Relaxed structures from a DFT study of these cases:
- a Si vacancy with added H near the interface of SiO2 on Si(001) (model 3)
- a Si vacancy near the interface of SiO2 on Si(001) (model 3)

They can include metastable forms and reference structures, such as a clean host or a free molecule. Learned potentials proposed many of the starting structures, and made any amorphous part.

A periodic cell (H6O69Si132), relaxed in r2SCAN:
207
Lattice="10.8886 0 0 0 10.8886 0 0.5359 0.1607 30.0152" pbc="T T T"
O 2.83 8.193 0.149
O 8.335 2.708 0.236
Si 4.412 4.112 0.623
Si 1.673 7.104 0.603
Si 3.948 9.315 0.625
Si 1.306 1.282 0.707
Si 9.159 9.103 0.742
Si 7.265 1.565 0.763
Si 9.449 3.778 0.822
Si 7.471 7.382 0.762
Si 2.835 5.412 1.843
Si 5.596 8.209 1.939
Si 2.85 0.036 1.966
Si 5.693 2.776 2.044
Si 8.341 5.522 1.96
Si 0.111 8.214 1.967
Si 8.319 10.85 2.091
Si 0.062 2.619 2.162
Si 4.249 1.388 3.319
Si 1.505 4.086 3.312
Si 4.242 6.76 3.258
Si 1.478 9.573 3.347
Si 7.001 4.167 3.39
Si 9.734 6.793 3.369
Si 6.861 9.568 3.402
Si 9.652 1.272 3.514
Si 2.877 8.155 4.631
Si 2.875 2.738 4.68
Si 0.183 5.436 4.727
Si 5.578 5.466 4.721
Si 8.302 8.171 4.684
Si 5.554 0.045 4.757
Si 8.313 2.746 4.752
Si 0.171 10.857 4.817
Si 1.533 1.385 6.096
Si 6.937 1.397 6.1
Si 4.223 4.085 6.07
Si 9.7 4.086 6.093
Si 1.542 6.816 6.056
Si 6.953 6.825 6.074
Si 4.204 9.518 6.057
Si 9.656 9.5 6.102
Si 2.877 5.454 7.437
Si 8.324 5.455 7.429
Si 0.158 8.149 7.428
Si 5.59 8.187 7.432
Si 2.872 10.883 7.439
Si 8.311 10.906 7.439
Si 0.162 2.734 7.46
Si 5.576 2.737 7.451
Si 4.239 1.344 8.803
Si 9.678 1.371 8.812
Si 1.513 4.102 8.817
Si 6.95 4.102 8.786
Si 4.239 6.813 8.8
Si 9.696 6.805 8.798
Si 1.501 9.525 8.794
Si 6.954 9.547 8.799
Si 2.881 2.715 10.14
Si 8.338 8.185 10.133
Si 8.294 2.74 10.154
Si 5.616 5.466 10.157
Si 11.043 5.465 10.189
Si 2.865 8.168 10.161
Si 5.598 10.886 10.183
Si 11.037 10.88 10.162
Si 1.535 1.343 11.5
Si 6.953 1.375 11.538
Si 4.247 4.075 11.481
Si 9.63 4.122 11.512
Si 6.99 6.84 11.502
Si 4.247 9.492 11.534
Si 9.677 9.529 11.532
Si 1.521 6.83 11.565
Si 11.016 2.728 12.771
Si 5.601 2.774 12.896
Si 2.967 5.461 12.87
Si 8.287 5.496 12.927
Si 5.633 8.138 12.909
Si 11.018 8.183 12.932
Si 2.903 10.866 12.88
Si 8.297 10.878 12.887
Si 1.48 4.102 14.084
Si 4.285 1.332 14.239
Si 9.664 1.414 14.156
Si 6.777 4.283 14.268
Si 4.48 6.617 14.286
Si 9.626 6.871 14.329
Si 1.578 9.49 14.265
Si 6.941 9.541 14.288
Si 2.718 2.616 15.397
Si 8.286 2.822 15.537
Si 11.063 5.437 15.515
Si 11.146 0.141 15.553
Si 3.017 8.046 15.576
Si 8.305 8.278 15.727
Si 5.61 10.914 15.691
O 1.411 1.505 16.201
Si 10.001 3.82 16.817
Si 7.268 1.233 16.944
Si 1.749 6.529 16.857
Si 4.08 9.61 16.937
Si 9.517 9.908 16.942
Si 6.822 7.19 17.216
Si 3.276 3.838 17.349
O 2.843 5.399 17.336
O 8.421 0.155 17.419
H 3.038 10.54 17.477
Si 0.782 2.362 17.571
O 4.801 3.783 17.873
H 9.544 4.301 18.13
O 2.121 3.037 18.234
O 1.011 7.174 18.16
O 6.732 2.051 18.256
O 10.072 9.098 18.253
Si 5.509 8.605 18.452
O 11.043 1.258 18.565
Si 6.118 3.456 18.797
O 7.272 4.592 18.85
O 9.458 6.511 18.909
Si 10.571 7.692 18.927
Si 7.838 6.154 19.081
O 6.034 9.896 19.355
O 4.817 7.573 19.559
Si 10.777 1.218 20.175
O 5.551 3.251 20.285
O 11.014 8.094 20.436
O 9.192 1.121 20.525
O 0.495 2.591 20.744
O 7.681 6.348 20.715
O 0.597 10.758 20.73
O 4.623 0.819 20.774
Si 5.603 10.428 20.82
Si 4.601 2.365 21.241
O 3.084 2.863 21.151
Si 4.543 7.685 21.151
O 1.521 4.958 21.4
O 3.018 7.225 21.441
Si 10.866 9.399 21.378
Si 1.618 3.338 21.632
O 4.824 9.227 21.592
O 9.279 9.647 21.638
O 6.947 10.894 21.577
Si 8.53 0.194 21.694
O 5.497 6.718 22.025
Si 6.995 6.127 22.161
Si 2.304 6.057 22.299
O 6.971 4.559 22.602
O 5.207 2.54 22.731
O 0.744 9.16 22.77
O 8.816 0.898 23.115
O 3.445 5.218 23.089
O 1.285 2.91 23.151
O 1.35 6.7 23.427
O 7.721 6.949 23.36
Si 6.205 3.502 23.569
H 1.796 3.29 23.874
Si 0.661 8.063 23.95
O 10.026 7.729 24.282
O 7.217 2.553 24.399
Si 8.098 1.2 24.523
O 5.334 4.35 24.642
Si 3.912 5.108 24.624
Si 8.581 7.204 24.702
O 7.174 10.807 24.941
O 2.742 4.205 25.307
O 4.045 6.566 25.299
O 1.369 8.639 25.265
O 8.72 5.802 25.522
O 9.296 1.444 25.579
O 7.948 8.353 25.665
O 5.431 8.824 25.719
Si 6.879 9.544 25.923
H 2.855 10.597 25.869
O 0.761 2.692 26.179
Si 4.537 7.646 26.404
Si 2.154 9.437 26.428
Si 2.046 3.567 26.618
Si 10.16 2.242 26.675
O 9.367 3.619 27.02
Si 8.979 5.197 27.001
O 3.241 8.379 27.047
O 3.137 2.615 27.331
O 5.322 4.137 27.412
O 6.935 10.155 27.431
O 5.395 6.818 27.513
O 1.103 9.963 27.547
O 1.653 4.787 27.595
O 5.391 1.433 27.732
O 10.201 6.041 27.688
O 7.616 5.379 27.845
O 10.371 1.2 27.907
Si 4.59 2.809 28.005
Si 6.029 5.442 28.092
Si 6.165 0.218 28.489
Si 0.592 5.535 28.553
Si 11.041 10.765 28.578
O 9.931 9.739 29.18
O 1.386 6.734 29.291
H 7.718 7.31 29.343
O 5.105 10.19 29.302
O 7.228 0.917 29.481
O 4.434 3.103 29.594
O 10.922 4.452 29.607
H 2.36 2.378 29.721
O 5.762 5.362 29.698
O 0.982 0.317 29.892

A periodic cell (H6O69Si132, charge +2), relaxed in HSE06:
207
Lattice="10.8886 0 0 0 10.8886 0 0.5359 0.1607 30.0152" pbc="T T T"
O 2.804 8.196 0.194
O 8.3 2.717 0.29
Si 4.4 4.117 0.636
Si 1.652 7.1 0.622
Si 3.924 9.319 0.646
Si 1.277 1.29 0.731
Si 7.236 1.566 0.792
Si 7.448 7.385 0.805
Si 9.14 9.111 0.762
Si 9.416 3.784 0.86
Si 2.817 5.417 1.865
Si 2.808 0.032 1.995
Si 8.303 5.524 2.01
Si 0.079 8.207 1.991
Si 5.565 8.215 1.969
Si 5.657 2.772 2.075
Si 8.288 10.848 2.116
Si 10.919 2.619 2.194
Si 4.204 1.394 3.345
Si 1.472 4.097 3.33
Si 4.201 6.773 3.282
Si 6.95 4.17 3.43
Si 9.697 6.801 3.404
Si 1.433 9.57 3.37
Si 6.824 9.576 3.425
Si 9.612 1.273 3.536
Si 2.829 2.748 4.705
Si 5.517 5.478 4.75
Si 2.827 8.156 4.656
Si 8.255 8.18 4.71
Si 5.51 0.05 4.778
Si 8.271 2.739 4.777
Si 0.148 5.44 4.752
Si 0.117 10.85 4.839
Si 1.476 1.389 6.1
Si 6.889 1.398 6.126
Si 4.153 4.113 6.104
Si 9.659 4.085 6.108
Si 1.489 6.827 6.089
Si 6.903 6.83 6.091
Si 4.15 9.526 6.067
Si 9.598 9.507 6.138
Si 5.534 2.771 7.448
Si 8.275 5.452 7.432
Si 5.521 8.186 7.44
Si 2.806 10.888 7.438
Si 10.997 2.72 7.479
Si 2.797 5.468 7.495
Si 10.982 8.149 7.457
Si 8.251 10.909 7.485
Si 4.168 1.399 8.755
Si 6.911 4.112 8.805
Si 4.182 6.834 8.833
Si 9.623 6.788 8.815
Si 1.438 9.539 8.801
Si 6.879 9.529 8.819
Si 9.623 1.384 8.85
Si 1.401 4.111 8.866
Si 2.819 2.723 10.136
Si 5.473 10.92 10.112
Si 8.256 2.776 10.202
Si 5.589 5.485 10.17
Si 8.252 8.135 10.15
Si 2.786 8.187 10.173
Si 10.98 10.882 10.183
Si 10.884 5.431 10.265
Si 6.907 1.34 11.479
Si 1.468 1.39 11.497
Si 4.199 4.139 11.49
Si 1.454 6.775 11.524
Si 9.605 9.478 11.492
Si 4.122 9.619 11.497
Si 6.904 6.829 11.596
Si 9.456 4.134 11.728
Si 5.3 2.488 12.688
Si 11.036 2.774 12.839
Si 10.917 8.073 12.843
Si 5.535 8.299 12.785
Si 8.195 10.804 12.813
Si 2.888 5.48 12.888
Si 2.788 10.943 12.919
Si 8.011 5.517 13.274
Si 9.623 1.317 13.973
Si 1.395 9.452 14.104
Si 1.562 4.069 14.212
Si 4.293 6.928 14.151
Si 6.885 9.511 14.274
Si 4.186 1.363 14.405
Si 9.641 6.805 14.396
Si 6.038 5.785 15.327
Si 10.883 10.786 15.434
Si 2.83 8.221 15.499
Si 11.155 5.419 15.593
Si 8.635 2.464 15.666
Si 3.075 3.003 15.704
Si 8.28 8.225 15.684
Si 5.607 10.89 15.696
O 1.087 0.921 16.08
Si 4.43 4.638 16.612
Si 10.203 3.698 16.833
Si 1.91 6.558 16.856
Si 4.018 9.633 16.895
Si 7.278 1.081 17.019
Si 9.439 9.749 16.952
O 2.413 2.641 17.204
O 3.264 5.677 17.166
Si 6.938 7.081 17.226
Si 0.909 2.021 17.261
O 8.36 10.85 17.532
H 3.113 10.566 17.62
O 5.234 4.077 17.892
H 9.753 4.018 18.193
O 1.196 7.086 18.216
O 10.167 8.943 18.16
O 6.804 2 18.256
Si 5.381 8.493 18.369
O 0.379 1.246 18.56
Si 6.372 3.451 18.841
O 7.656 4.444 18.912
O 9.625 6.441 18.925
Si 10.739 7.629 18.943
Si 8.056 6.017 19.141
O 6.007 9.789 19.173
O 4.782 7.492 19.51
Si 10.959 1.232 20.161
O 5.737 3.248 20.28
O 11.149 8.115 20.416
O 9.368 1.146 20.49
O 4.752 0.824 20.638
O 0.668 2.61 20.702
O 7.763 6.331 20.707
Si 5.685 10.4 20.66
O 0.751 10.762 20.728
O 3.236 2.906 21.029
Si 4.582 7.673 21.125
Si 4.729 2.354 21.175
O 7.087 10.837 21.293
O 1.622 4.957 21.425
Si 10.993 9.417 21.374
O 3.072 7.244 21.478
O 4.909 9.227 21.466
Si 8.635 0.195 21.6
Si 1.787 3.34 21.606
O 9.403 9.662 21.565
O 5.576 6.731 21.96
Si 7.054 6.127 22.171
Si 2.366 6.068 22.34
O 6.99 4.568 22.608
O 5.29 2.497 22.679
O 0.81 9.157 22.785
O 8.769 0.865 23.048
O 1.517 2.822 23.102
O 3.511 5.245 23.127
O 1.387 6.706 23.44
O 7.774 6.958 23.351
Si 6.238 3.479 23.558
H 1.944 3.233 23.858
Si 0.697 8.065 23.971
O 10.059 7.73 24.279
O 7.264 2.546 24.374
Si 8.12 1.18 24.488
O 5.342 4.278 24.642
Si 3.952 5.089 24.665
Si 8.614 7.218 24.714
O 7.192 10.809 24.947
O 2.757 4.215 25.334
O 4.122 6.536 25.341
O 1.388 8.641 25.288
O 9.348 1.43 25.504
O 8.728 5.82 25.536
O 7.977 8.377 25.657
O 5.46 8.813 25.744
Si 6.897 9.553 25.936
H 2.861 10.601 25.915
O 0.774 2.688 26.167
Si 4.57 7.639 26.438
Si 2.169 9.429 26.46
Si 10.171 2.225 26.634
Si 2.046 3.564 26.631
O 9.367 3.597 26.981
Si 8.98 5.176 26.999
O 3.262 8.366 27.057
O 3.133 2.616 27.352
O 5.313 4.141 27.441
O 6.928 10.171 27.444
O 1.632 4.757 27.629
O 5.419 6.823 27.562
O 1.111 9.932 27.585
O 10.193 6.011 27.706
O 5.379 1.437 27.773
O 10.362 1.171 27.86
O 7.622 5.348 27.854
Si 4.58 2.814 28.028
Si 6.04 5.434 28.118
Si 6.155 0.218 28.511
Si 0.577 5.516 28.578
Si 11.032 10.761 28.575
O 9.926 9.749 29.212
O 1.375 6.712 29.321
O 5.103 10.187 29.338
H 7.698 7.29 29.392
O 7.207 0.912 29.519
O 4.414 3.116 29.616
O 10.893 4.468 29.661
O 5.776 5.349 29.727
H 2.373 2.407 29.792
O 0.956 0.358 29.887

A periodic cell (H6O69Si132, charge +1, net moment 1 μB), relaxed in HSE06:
207
Lattice="10.8886 0 0 0 10.8886 0 0.5359 0.1607 30.0152" pbc="T T T"
O 2.797 8.185 0.191
O 8.293 2.705 0.288
Si 4.393 4.106 0.643
Si 1.647 7.088 0.631
Si 1.272 1.278 0.742
Si 3.918 9.306 0.653
Si 7.228 1.554 0.797
Si 7.442 7.374 0.811
Si 9.134 9.099 0.768
Si 9.411 3.77 0.865
Si 2.812 5.406 1.872
Si 2.803 0.017 2.002
Si 8.298 5.511 2.013
Si 0.073 8.194 1.994
Si 5.559 8.203 1.975
Si 5.648 2.76 2.076
Si 8.28 10.837 2.12
Si 10.911 2.606 2.201
Si 1.468 4.083 3.339
Si 4.197 6.759 3.29
Si 4.198 1.381 3.353
Si 6.944 4.152 3.431
Si 9.692 6.788 3.409
Si 1.427 9.556 3.377
Si 6.819 9.563 3.433
Si 9.604 1.26 3.544
Si 2.825 2.735 4.715
Si 2.822 8.143 4.662
Si 8.251 8.165 4.716
Si 5.506 0.038 4.785
Si 8.261 2.726 4.782
Si 0.141 5.426 4.759
Si 5.514 5.46 4.753
Si 0.112 10.838 4.844
Si 1.469 1.375 6.109
Si 6.884 1.385 6.137
Si 4.151 4.098 6.115
Si 9.65 4.07 6.113
Si 1.485 6.812 6.095
Si 6.898 6.811 6.095
Si 4.145 9.512 6.075
Si 9.593 9.494 6.144
Si 8.267 5.434 7.44
Si 5.52 8.166 7.44
Si 2.807 10.88 7.445
Si 10.987 2.711 7.484
Si 5.53 2.756 7.464
Si 2.79 5.454 7.504
Si 10.979 8.136 7.463
Si 8.247 10.893 7.493
Si 4.163 1.382 8.773
Si 6.909 4.098 8.825
Si 4.181 6.818 8.841
Si 9.621 6.771 8.82
Si 1.436 9.526 8.804
Si 6.867 9.51 8.82
Si 9.617 1.373 8.86
Si 1.399 4.087 8.871
Si 8.247 8.12 10.15
Si 5.494 10.91 10.119
Si 2.833 2.735 10.153
Si 8.241 2.746 10.225
Si 5.57 5.461 10.189
Si 2.789 8.181 10.178
Si 10.985 10.876 10.186
Si 10.883 5.414 10.268
Si 6.85 1.345 11.501
Si 1.481 1.382 11.496
Si 4.222 4.082 11.52
Si 1.457 6.763 11.523
Si 9.601 9.471 11.485
Si 4.125 9.618 11.497
Si 6.898 6.813 11.596
Si 9.451 4.12 11.732
Si 11.043 2.766 12.833
Si 10.919 8.072 12.836
Si 5.536 8.292 12.784
Si 8.186 10.806 12.788
Si 5.498 2.662 12.879
Si 2.905 5.466 12.87
Si 2.811 10.955 12.933
Si 8.006 5.505 13.283
Si 9.622 1.305 13.953
Si 4.294 6.918 14.148
Si 1.401 9.456 14.087
Si 1.573 4.067 14.202
Si 6.885 9.516 14.266
Si 4.209 1.383 14.369
Si 9.64 6.808 14.385
Si 6.043 5.776 15.33
Si 10.881 10.779 15.417
Si 2.825 8.217 15.487
Si 8.62 2.456 15.632
Si 11.157 5.419 15.575
Si 3.083 2.987 15.693
Si 8.277 8.226 15.676
Si 5.594 10.894 15.682
O 1.077 0.914 16.079
Si 4.428 4.632 16.602
Si 10.185 3.699 16.798
Si 1.909 6.553 16.843
Si 4.016 9.628 16.884
Si 9.434 9.751 16.936
Si 7.27 1.076 16.997
Si 0.895 2.029 17.241
O 2.397 2.649 17.196
O 3.264 5.675 17.163
Si 6.929 7.086 17.218
O 8.363 10.858 17.525
H 3.113 10.556 17.619
O 5.218 4.079 17.902
O 6.805 2.003 18.24
H 9.727 4.02 18.157
O 1.192 7.083 18.208
O 10.161 8.946 18.153
Si 5.381 8.494 18.358
O 0.369 1.266 18.555
Si 6.368 3.449 18.828
O 7.647 4.448 18.918
O 9.619 6.441 18.923
Si 10.734 7.629 18.924
Si 8.046 6.024 19.127
O 6.002 9.788 19.178
O 4.782 7.495 19.512
Si 10.947 1.24 20.148
O 5.742 3.231 20.275
O 11.141 8.115 20.404
O 9.358 1.155 20.49
O 4.733 0.816 20.645
O 0.657 2.61 20.713
O 7.762 6.332 20.704
Si 5.677 10.398 20.657
O 0.735 10.766 20.717
O 3.232 2.91 21.019
Si 4.585 7.673 21.121
Si 4.723 2.352 21.165
O 7.073 10.85 21.297
O 1.618 4.958 21.425
Si 10.979 9.418 21.354
O 3.073 7.247 21.48
O 4.911 9.225 21.475
Si 8.624 0.199 21.592
Si 1.785 3.34 21.601
O 9.389 9.663 21.552
O 5.573 6.728 21.964
Si 7.054 6.124 22.162
Si 2.361 6.073 22.335
O 6.99 4.564 22.606
O 5.275 2.501 22.674
O 0.793 9.161 22.77
O 8.764 0.857 23.047
O 1.53 2.824 23.101
O 3.5 5.248 23.129
O 7.776 6.949 23.349
O 1.374 6.711 23.431
Si 6.229 3.477 23.551
H 1.958 3.247 23.851
Si 0.69 8.074 23.959
O 10.054 7.744 24.287
O 7.248 2.535 24.368
Si 8.11 1.173 24.483
O 5.339 4.281 24.636
Si 3.944 5.084 24.664
Si 8.612 7.215 24.713
O 7.186 10.799 24.947
O 2.752 4.202 25.33
O 4.104 6.528 25.348
O 1.394 8.654 25.268
O 9.336 1.43 25.499
O 8.737 5.816 25.533
O 7.962 8.364 25.659
O 5.448 8.805 25.745
Si 6.886 9.545 25.938
H 2.864 10.602 25.928
O 0.765 2.678 26.167
Si 4.558 7.632 26.441
Si 2.162 9.428 26.458
Si 10.161 2.218 26.634
Si 2.037 3.555 26.629
O 9.36 3.592 26.98
Si 8.975 5.172 26.999
O 3.249 8.359 27.056
O 3.124 2.607 27.348
O 5.304 4.131 27.436
O 6.916 10.165 27.444
O 1.621 4.751 27.621
O 5.405 6.814 27.564
O 1.097 9.926 27.575
O 10.186 6.003 27.712
O 5.368 1.428 27.773
O 7.61 5.345 27.839
O 10.349 1.158 27.854
Si 4.571 2.806 28.03
Si 6.03 5.424 28.118
Si 6.144 0.21 28.516
Si 0.571 5.504 28.585
Si 11.023 10.753 28.577
O 9.921 9.739 29.214
O 1.372 6.697 29.324
O 5.094 10.177 29.339
H 7.691 7.279 29.397
O 7.2 0.907 29.515
O 4.403 3.112 29.613
O 10.887 4.447 29.656
O 5.772 5.334 29.724
H 2.373 2.396 29.806
O 0.955 0.355 29.877

A periodic cell (H6O69Si132), relaxed in HSE06:
207
Lattice="10.8886 0 0 0 10.8886 0 0.5359 0.1607 30.0152" pbc="T T T"
O 2.798 8.152 0.183
O 8.295 2.674 0.289
Si 1.646 7.064 0.642
Si 3.917 9.275 0.648
Si 4.391 4.095 0.667
Si 1.273 1.238 0.75
Si 7.221 1.538 0.815
Si 7.445 7.333 0.804
Si 9.126 9.071 0.76
Si 9.419 3.732 0.867
Si 2.799 5.375 1.879
Si 8.303 5.468 2.008
Si 0.064 8.162 1.993
Si 5.556 8.157 1.961
Si 2.8 10.86 2.004
Si 5.641 2.734 2.091
Si 8.267 10.799 2.118
Si 10.908 2.56 2.203
Si 1.463 4.034 3.335
Si 4.194 6.712 3.286
Si 4.196 1.33 3.352
Si 6.952 4.111 3.438
Si 9.691 6.742 3.405
Si 1.426 9.507 3.38
Si 6.812 9.51 3.425
Si 9.602 1.207 3.539
Si 2.814 2.677 4.704
Si 5.511 5.411 4.748
Si 2.816 8.082 4.66
Si 8.237 8.105 4.708
Si 8.249 2.656 4.781
Si 0.13 5.365 4.752
Si 0.102 10.78 4.839
Si 5.494 10.861 4.781
Si 1.456 1.32 6.099
Si 6.884 1.292 6.14
Si 4.169 4.012 6.091
Si 9.627 4.009 6.099
Si 1.488 6.734 6.085
Si 6.868 6.773 6.098
Si 4.136 9.446 6.075
Si 9.587 9.422 6.129
Si 8.216 5.361 7.41
Si 10.963 8.053 7.437
Si 2.789 10.813 7.425
Si 10.951 2.637 7.464
Si 5.521 2.65 7.457
Si 2.824 5.368 7.463
Si 5.506 8.128 7.478
Si 8.231 10.779 7.503
Si 4.175 1.253 8.776
Si 9.581 1.279 8.843
Si 1.427 3.999 8.788
Si 6.882 4.006 8.807
Si 4.183 6.728 8.84
Si 9.565 6.701 8.765
Si 1.416 9.454 8.763
Si 6.865 9.435 8.913
Si 2.803 2.605 10.08
Si 10.9 5.343 10.096
Si 2.773 8.114 10.124
Si 8.208 2.653 10.202
Si 5.555 5.347 10.2
Si 8.211 7.952 10.222
Si 10.938 10.762 10.151
Si 5.505 10.869 10.241
Si 1.508 1.204 11.423
Si 4.091 4.006 11.441
Si 1.294 6.783 11.381
Si 9.622 3.98 11.528
Si 4.186 9.391 11.518
Si 9.519 9.418 11.49
Si 6.797 1.425 11.657
Si 6.971 6.496 11.719
Si 2.668 5.426 12.621
Si 11.042 2.571 12.7
Si 10.823 8.017 12.844
Si 2.804 10.747 12.844
Si 8.139 10.768 12.827
Si 5.551 7.982 12.856
Si 5.329 2.836 13.063
Si 8.374 5.034 13.25
Si 9.612 1.264 13.976
Si 1.428 4.035 14.005
Si 4.092 6.588 14.036
Si 1.391 9.347 14.074
Si 4.066 1.262 14.251
Si 6.807 9.402 14.255
Si 9.626 6.684 14.424
Si 4.878 4.479 14.925
Si 8.436 2.945 15.102
Si 10.898 10.73 15.336
Si 3.021 3.026 15.383
Si 2.888 8.127 15.4
Si 0.362 5.393 15.582
Si 5.571 10.936 15.581
Si 8.095 8.037 15.711
O 1.057 0.797 16.16
Si 7.311 1.347 16.638
Si 10.13 3.643 16.589
Si 4.052 9.612 16.801
Si 9.328 9.741 16.773
O 2.394 2.806 16.923
Si 2.007 6.584 16.858
O 8.382 0.175 17.133
Si 0.917 2.097 17.118
Si 5.014 5.431 17.074
O 3.422 5.856 17.333
H 3.027 10.479 17.442
Si 6.778 7.076 17.491
H 9.587 3.99 17.914
O 6.928 2.202 17.974
O 1.16 7.215 18.11
O 10.044 9.055 18.094
O 5.319 4.299 18.195
Si 5.362 8.64 18.451
O 0.526 1.494 18.568
Si 10.712 7.764 18.841
Si 6.534 3.486 18.871
O 9.638 6.544 18.922
O 7.799 4.483 19.093
Si 8.103 6.085 19.243
O 5.928 9.959 19.251
O 4.681 7.683 19.607
Si 11.036 1.388 20.129
O 5.978 2.997 20.287
O 11.168 8.265 20.308
O 9.437 1.311 20.476
O 0.779 10.888 20.701
O 0.747 2.723 20.773
O 7.899 6.405 20.833
Si 5.696 10.496 20.762
O 4.642 0.822 20.856
O 3.366 3.1 20.919
Si 4.785 2.399 21.187
Si 4.632 7.77 21.223
O 7.112 0.159 21.275
Si 10.996 9.532 21.293
O 1.702 5.069 21.45
O 9.406 9.795 21.483
Si 8.675 0.348 21.552
Si 1.923 3.451 21.582
O 3.123 7.397 21.649
O 5.093 9.27 21.641
O 5.611 6.721 21.952
Si 7.103 6.178 22.227
Si 2.399 6.168 22.406
O 5.254 2.633 22.716
O 7.052 4.618 22.673
O 0.766 9.21 22.722
O 8.807 0.941 23.044
O 1.768 2.874 23.076
O 3.527 5.321 23.194
O 7.757 7.027 23.437
O 1.36 6.77 23.474
Si 6.256 3.543 23.596
H 2.185 3.296 23.829
Si 0.691 8.162 23.943
O 10.065 7.837 24.331
O 7.244 2.553 24.397
Si 8.124 1.199 24.477
O 5.39 4.36 24.695
Si 3.975 5.125 24.719
Si 8.638 7.274 24.769
O 7.212 10.806 24.924
O 1.44 8.779 25.214
O 2.794 4.206 25.359
O 4.096 6.565 25.413
O 9.334 1.44 25.517
O 8.784 5.859 25.559
O 7.989 8.401 25.74
O 5.466 8.827 25.772
Si 6.901 9.58 25.951
H 2.887 10.69 25.997
O 0.761 2.685 26.159
Si 4.561 7.676 26.486
Si 2.173 9.496 26.459
Si 10.161 2.231 26.645
Si 2.029 3.564 26.631
O 9.364 3.609 26.987
Si 8.968 5.186 27.02
O 3.247 8.42 27.068
O 3.092 2.613 27.381
O 6.917 10.22 27.443
O 5.252 4.159 27.458
O 1.589 4.77 27.596
O 5.391 6.848 27.618
O 1.068 9.94 27.559
O 5.341 1.444 27.786
O 7.576 5.338 27.816
O 10.152 6.011 27.779
O 10.346 1.177 27.871
Si 4.542 2.819 28.052
Si 6.005 5.438 28.139
Si 6.122 0.226 28.527
Si 0.558 5.49 28.604
Si 11.005 10.753 28.58
O 9.903 9.73 29.205
O 1.37 6.675 29.335
O 5.082 10.162 29.33
H 7.703 7.239 29.389
O 7.172 0.912 29.53
O 4.388 3.109 29.634
O 10.906 4.401 29.659
O 5.775 5.321 29.746
H 2.378 2.349 29.811
O 0.945 0.325 29.882
